Relaxed structures: C2/m Sc2Si2O7(010) on P-31m InSiTe3(0001)

3 cells of Sc2Si2O7(010) on 2 of InSiTe3(0001), with [101] along [11-20]; the film is strained by +1.7% and −4.3% in the plane and +1.1% along its normal. The learned potential PET-MAD placed the film on the substrate, for up to three pairs of terminations. DFT then relaxed up to 6 Å on each side of the interface, with the rest of the substrate held and the rest of the film rigid, and the same atoms of each slab alone.

The interface (16 In, 105 O, 30 Sc, 46 Si and 48 Te atoms), relaxed in r2SCAN+rVV10:
245
Lattice="7.0799 0 0 0 12.2628 0 0 0 61.44" pbc="T T F"
Te 1.199 2.07 6.662
Te 4.736 4.049 6.659
Te 1.137 6.126 6.661
Te 4.739 8.202 6.662
Te 1.196 10.18 6.659
Te 4.677 12.258 6.661
Si 3.537 6.126 7.4
Si 7.077 12.258 7.4
In 3.541 2.046 8.55
In 0.002 4.087 8.55
In 0.001 8.178 8.55
In 3.542 10.218 8.55
Si 0 0 9.699
Si 3.54 6.132 9.699
Te 2.398 0 10.439
Te 5.881 2.077 10.439
Te 2.341 4.055 10.439
Te 5.938 6.131 10.439
Te 2.341 8.208 10.439
Te 5.881 10.186 10.439
Te 4.682 0 13.85
Te 1.199 2.077 13.85
Te 4.739 4.055 13.85
Te 1.142 6.131 13.85
Te 4.739 8.208 13.85
Te 1.199 10.186 13.85
Si 0 0 14.592
Si 3.54 6.131 14.592
In 3.54 2.044 15.748
In 0 4.088 15.748
In 0 8.175 15.748
In 3.54 10.219 15.748
Si 0 0 16.904
Si 3.54 6.131 16.904
Te 2.398 0 17.646
Te 5.881 2.077 17.646
Te 2.341 4.055 17.646
Te 5.938 6.131 17.646
Te 2.341 8.208 17.646
Te 5.881 10.186 17.646
Te 4.682 0 21.056
Te 1.199 2.077 21.056
Te 4.739 4.055 21.056
Te 1.142 6.131 21.056
Te 4.739 8.208 21.056
Te 1.199 10.186 21.056
Si 0 0 21.798
Si 3.54 6.131 21.798
In 3.54 2.044 22.954
In 0 4.088 22.954
In 0 8.175 22.954
In 3.54 10.219 22.954
Si 0 0 24.11
Si 3.54 6.131 24.11
Te 2.398 0 24.852
Te 5.881 2.077 24.852
Te 2.341 4.055 24.852
Te 5.938 6.131 24.852
Te 2.341 8.208 24.852
Te 5.881 10.186 24.852
Te 4.707 3.988 28.243
Te 1.151 6.156 28.171
Te 4.72 8.152 28.166
Te 1.26 10.249 28.165
Te 4.719 12.249 28.21
Te 1.199 2.056 28.271
Si 3.537 6.084 28.972
Si 0.016 12.243 29.023
In 7.076 8.273 29.969
In 0.068 4.127 30.053
In 3.632 10.247 30.072
In 3.548 2.009 30.18
Si 3.502 6.055 31.288
Si 0.002 12.166 31.341
Te 2.362 8.231 31.824
Te 5.949 6.048 31.872
Te 5.934 10.047 32.031
Te 2.437 12.256 32.012
Te 5.859 1.96 32.068
Te 2.261 4.058 32.109
O 0.191 3.194 34.723
O 1.489 10.98 34.73
O 4.874 11.352 34.714
Sc 4.343 1.02 34.77
O 3.803 2.949 34.769
Sc 6.715 5.105 34.798
O 6.228 7.045 34.755
O 2.608 7.138 34.802
Sc 2.078 9.075 34.815
O 0.8 0.947 35.826
O 5.655 9.236 35.98
Si 7.077 2.303 36.059
Si 6.429 7.858 36.13
Si 4.724 10.514 36.09
Si 1.663 11.891 36.057
O 3.159 0.311 36.247
O 5.557 1.668 36.236
Si 4.05 3.724 36.164
O 3.146 5.02 36.236
Si 2.332 6.376 36.194
O 5.542 4.42 36.268
O 0.81 5.747 36.29
O 0.88 8.457 36.291
O 3.25 9.794 36.274
O 0.459 3.058 37.45
O 3.652 2.905 37.533
O 5.952 7.068 37.492
O 1.223 11.142 37.457
O 5.154 11.294 37.473
O 2.759 7.197 37.553
Sc 4.375 0.964 37.863
Sc 6.733 5.055 37.87
Sc 2.03 9.178 37.882
Sc 2.025 3.017 38.815
Sc 4.378 7.112 38.825
Sc 6.737 11.202 38.815
O 5.998 0.885 39.125
O 2.752 1.064 39.12
O 1.27 4.962 39.13
O 5.119 5.161 39.125
O 3.653 9.068 39.123
O 0.403 9.256 39.128
Si 2.318 0.266 40.473
Si 6.439 1.693 40.474
O 0.878 2.292 40.474
O 5.559 3.023 40.475
O 3.162 3.749 40.473
Si 4.678 4.353 40.473
Si 1.719 5.781 40.474
O 3.238 6.379 40.474
O 0.84 7.111 40.475
O 5.522 7.836 40.473
Si 7.038 8.441 40.473
Si 4.079 9.868 40.474
O 5.598 10.467 40.474
O 3.2 11.198 40.475
O 0.802 11.924 40.473
O 6 0.895 41.833
O 2.759 1.061 41.833
O 1.28 4.983 41.833
O 5.119 5.149 41.833
O 3.64 9.071 41.833
O 0.399 9.236 41.833
Sc 2.019 3.023 42.112
Sc 4.379 7.11 42.112
Sc 6.739 11.198 42.112
Sc 4.38 0.98 43.128
Sc 6.739 5.067 43.128
Sc 2.02 9.155 43.128
O 3.639 2.941 43.407
O 0.398 3.103 43.406
O 5.999 7.029 43.407
O 2.758 7.191 43.406
O 1.279 11.117 43.407
O 5.118 11.279 43.406
O 3.238 0.248 44.767
O 0.84 0.979 44.768
O 5.522 1.705 44.766
Si 7.038 2.309 44.766
Si 4.079 3.737 44.767
O 5.598 4.336 44.767
O 3.2 5.067 44.768
O 0.802 5.793 44.766
Si 2.318 6.397 44.766
Si 6.439 7.824 44.767
O 0.878 8.423 44.767
O 5.559 9.155 44.768
O 3.162 9.88 44.766
Si 4.678 10.485 44.766
Si 1.719 11.912 44.767
O 3.64 2.939 46.126
O 0.399 3.105 46.126
O 6 7.027 46.126
O 2.759 7.192 46.126
O 1.28 11.114 46.126
O 5.119 11.28 46.126
Sc 4.379 0.979 46.405
Sc 6.739 5.066 46.405
Sc 2.019 9.154 46.405
Sc 2.02 3.023 47.421
Sc 4.38 7.111 47.421
Sc 6.739 11.199 47.421
O 5.999 0.898 47.7
O 2.758 1.06 47.699
O 1.279 4.985 47.7
O 5.118 5.147 47.699
O 3.639 9.073 47.7
O 0.398 9.235 47.699
Si 2.318 0.266 49.059
Si 6.439 1.693 49.06
O 0.878 2.292 49.059
O 5.559 3.023 49.061
O 3.162 3.749 49.059
Si 4.678 4.353 49.059
Si 1.719 5.781 49.06
O 3.238 6.379 49.059
O 0.84 7.111 49.061
O 5.522 7.836 49.059
Si 7.038 8.441 49.059
Si 4.079 9.868 49.06
O 5.598 10.467 49.059
O 3.2 11.198 49.061
O 0.802 11.924 49.059
O 6.001 0.882 50.405
O 2.757 1.075 50.406
O 1.281 4.97 50.405
O 5.117 5.162 50.406
O 3.641 9.057 50.405
O 0.398 9.25 50.406
Sc 2.018 3.022 50.721
Sc 4.378 7.11 50.721
Sc 6.738 11.198 50.721
Sc 4.379 0.982 51.657
Sc 6.739 5.069 51.657
Sc 2.019 9.157 51.657
O 3.595 2.951 52.061
O 0.441 3.096 52.059
O 5.955 7.038 52.061
O 2.801 7.183 52.059
O 1.235 11.126 52.061
O 5.161 11.271 52.059
O 3.186 0.317 53.247
O 5.57 1.645 53.247
O 5.546 4.405 53.247
O 0.85 5.733 53.247
O 0.826 8.492 53.247
O 3.21 9.82 53.247
Si 7.072 2.315 53.44
Si 4.046 3.733 53.441
Si 2.352 6.403 53.44
Si 6.406 7.82 53.441
Si 4.712 10.49 53.44
Si 1.686 11.908 53.441
O 0.837 0.979 53.562
O 3.197 5.066 53.562
O 5.557 9.154 53.562
Sc 4.377 0.98 54.703
Sc 6.736 5.067 54.703
Sc 2.016 9.155 54.703
O 3.885 2.9 54.81
O 0.159 3.151 54.808
O 6.245 6.988 54.81
O 2.519 7.238 54.808
O 1.525 11.075 54.81
O 4.879 11.326 54.808

The strained slab of C2/m Sc2Si2O7(010) alone (105 O, 30 Sc and 30 Si atoms), relaxed in r2SCAN+rVV10:
165
Lattice="7.0799 0 0 0 12.2628 0 0 0 33.6" pbc="T T F"
O 3.889 2.895 6.756
O 0.154 3.146 6.756
O 6.251 6.981 6.755
O 2.515 7.232 6.757
O 1.532 11.068 6.756
O 4.873 11.322 6.757
Sc 4.38 0.976 6.86
Sc 6.741 5.063 6.86
Sc 2.022 9.15 6.86
O 0.84 0.974 7.992
O 3.201 5.063 7.997
O 5.563 9.151 7.991
Si 7.073 2.308 8.126
Si 4.051 3.73 8.128
Si 2.353 6.396 8.128
Si 6.411 7.818 8.126
Si 4.713 10.484 8.126
Si 1.69 11.905 8.126
O 3.19 0.314 8.322
O 5.571 1.638 8.32
O 5.552 4.401 8.321
O 0.852 5.725 8.321
O 0.832 8.488 8.321
O 3.213 9.812 8.321
O 3.601 2.949 9.508
O 0.443 3.087 9.507
O 5.96 7.038 9.507
O 2.802 7.176 9.509
O 1.24 11.124 9.507
O 5.163 11.263 9.508
Sc 4.382 0.975 9.912
Sc 6.742 5.063 9.911
Sc 2.022 9.151 9.912
Sc 2.022 3.018 10.845
Sc 4.382 7.106 10.845
Sc 6.742 11.193 10.845
O 6.003 0.877 11.162
O 2.761 1.071 11.161
O 1.283 4.965 11.162
O 5.121 5.159 11.161
O 3.643 9.052 11.162
O 0.401 9.247 11.161
Si 2.321 0.261 12.508
Si 6.442 1.688 12.508
O 0.881 2.287 12.508
O 5.562 3.019 12.509
O 3.165 3.744 12.507
Si 4.681 4.349 12.508
Si 1.722 5.776 12.508
O 3.241 6.375 12.508
O 0.843 7.106 12.509
O 5.525 7.832 12.507
Si 7.041 8.436 12.508
Si 4.082 9.864 12.508
O 5.601 10.462 12.508
O 3.203 11.194 12.509
O 0.805 11.919 12.507
O 6.003 0.891 13.867
O 2.762 1.056 13.867
O 1.283 4.978 13.867
O 5.122 5.144 13.867
O 3.643 9.066 13.867
O 0.402 9.232 13.867
Sc 2.022 3.018 14.146
Sc 4.382 7.106 14.146
Sc 6.742 11.193 14.146
Sc 4.383 0.975 15.162
Sc 6.742 5.063 15.162
Sc 2.023 9.15 15.162
O 3.642 2.937 15.442
O 0.401 3.099 15.44
O 6.002 7.024 15.442
O 2.761 7.186 15.44
O 1.282 11.112 15.442
O 5.121 11.274 15.44
O 3.241 0.243 16.801
O 0.843 0.975 16.802
O 5.525 1.7 16.8
Si 7.041 2.305 16.8
Si 4.082 3.732 16.801
O 5.601 4.331 16.801
O 3.203 5.062 16.802
O 0.805 5.788 16.8
Si 2.321 6.392 16.8
Si 6.442 7.82 16.801
O 0.881 8.419 16.801
O 5.562 9.15 16.802
O 3.165 9.876 16.8
Si 4.681 10.48 16.8
Si 1.722 11.907 16.801
O 3.643 2.935 18.16
O 0.402 3.1 18.16
O 6.003 7.022 18.16
O 2.762 7.188 18.16
O 1.283 11.11 18.16
O 5.122 11.275 18.16
Sc 4.382 0.974 18.439
Sc 6.742 5.062 18.439
Sc 2.022 9.149 18.439
Sc 2.023 3.019 19.455
Sc 4.383 7.106 19.455
Sc 6.742 11.194 19.455
O 6.002 0.893 19.735
O 2.761 1.055 19.733
O 1.282 4.981 19.735
O 5.121 5.143 19.733
O 3.642 9.068 19.735
O 0.401 9.23 19.733
Si 2.321 0.261 21.093
Si 6.442 1.688 21.094
O 0.881 2.287 21.094
O 5.562 3.019 21.095
O 3.165 3.744 21.093
Si 4.681 4.349 21.093
Si 1.722 5.776 21.094
O 3.241 6.375 21.094
O 0.843 7.106 21.095
O 5.525 7.832 21.093
Si 7.041 8.436 21.093
Si 4.082 9.864 21.094
O 5.601 10.462 21.094
O 3.203 11.194 21.095
O 0.805 11.919 21.093
O 6.004 0.878 22.439
O 2.76 1.07 22.44
O 1.284 4.965 22.439
O 5.12 5.158 22.44
O 3.644 9.053 22.439
O 0.401 9.245 22.44
Sc 2.021 3.018 22.756
Sc 4.381 7.106 22.756
Sc 6.741 11.193 22.756
Sc 4.382 0.977 23.691
Sc 6.742 5.065 23.691
Sc 2.022 9.152 23.691
O 3.598 2.946 24.095
O 0.444 3.091 24.093
O 5.958 7.034 24.095
O 2.804 7.179 24.093
O 1.238 11.121 24.095
O 5.164 11.266 24.093
O 3.189 0.313 25.282
O 5.573 1.641 25.281
O 5.549 4.4 25.282
O 0.853 5.728 25.281
O 0.829 8.488 25.282
O 3.213 9.816 25.281
Si 7.075 2.311 25.474
Si 4.049 3.728 25.475
Si 2.355 6.398 25.474
Si 6.409 7.816 25.475
Si 4.715 10.486 25.474
Si 1.689 11.903 25.475
O 0.84 0.974 25.596
O 3.2 5.062 25.596
O 5.56 9.149 25.596
Sc 4.38 0.975 26.737
Sc 6.739 5.063 26.737
Sc 2.019 9.15 26.737
O 3.888 2.895 26.845
O 0.162 3.146 26.842
O 6.248 6.983 26.845
O 2.522 7.234 26.842
O 1.528 11.071 26.845
O 4.882 11.321 26.842
